Relaxed crystal structures

In2HfS3 (P21/m), relaxed in rev-vdW-DF2:
{"group": "P2_1/m", "cell": {"a": 8.875, "b": 3.687, "c": 9.117, "beta": 99.62}, "sites": [["In", "2e", -0.0005, 0.25, 0.1742], ["In", "2e", 0.7531, 0.25, 0.5479], ["Hf", "2e", 0.4092, 0.25, 0.8276], ["S", "2e", 0.1525, 0.25, 0.6681], ["S", "2e", 0.4959, 0.25, 0.3237], ["S", "2e", 0.6742, 0.25, 0.0037]]}

Li3CuS2 (Ibam), relaxed in rev-vdW-DF2:
{"group": "Ibam", "cell": {"a": 5.684, "b": 11.198, "c": 6.024}, "sites": [["Li", "4a", 0, 0, 0.25], ["Li", "8g", 0, 0.2658, 0.25], ["Cu", "4d", 0.5, 0, 0], ["S", "8j", 0.2255, 0.134, 0]]}

Al2SiSe (I-42d), relaxed in rev-vdW-DF2:
{"group": "I-42d", "cell": {"a": 5.721, "c": 11.571}, "sites": [["Al", "8d", 0.2293, 0.25, 0.125], ["Si", "4a", 0, 0, 0], ["Se", "4b", 0, 0, 0.5]]}

MgSnAs2 (I-42d), relaxed in rev-vdW-DF2:
{"group": "I-42d", "cell": {"a": 6.117, "c": 12.001}, "sites": [["Mg", "4a", 0, 0, 0], ["Sn", "4b", 0, 0, 0.5], ["As", "8d", 0.2479, 0.25, 0.125]]}

InSbTe3 (R3m), relaxed in rev-vdW-DF2:
{"group": "R3m", "cell": {"a": 4.318, "c": 29.702}, "sites": [["In", "3a", 0, 0, 0], ["Sb", "3a", 0, 0, 0.2017], ["Te", "3a", 0, 0, 0.3848], ["Te", "3a", 0, 0, 0.6026], ["Te", "3a", 0, 0, 0.8114]]}

SbS (P-3m1), relaxed in rev-vdW-DF2:
{"group": "P-3m1", "cell": {"a": 3.993, "c": 22.204}, "sites": [["Sb", "2c", 0, 0, 0.1218], ["Sb", "2d", "1/3", "2/3", 0.2812], ["Sb", "2d", "1/3", "2/3", 0.538], ["S", "2c", 0, 0, 0.3458], ["S", "2d", "1/3", "2/3", 0.0591], ["S", "2d", "1/3", "2/3", 0.7974]]}
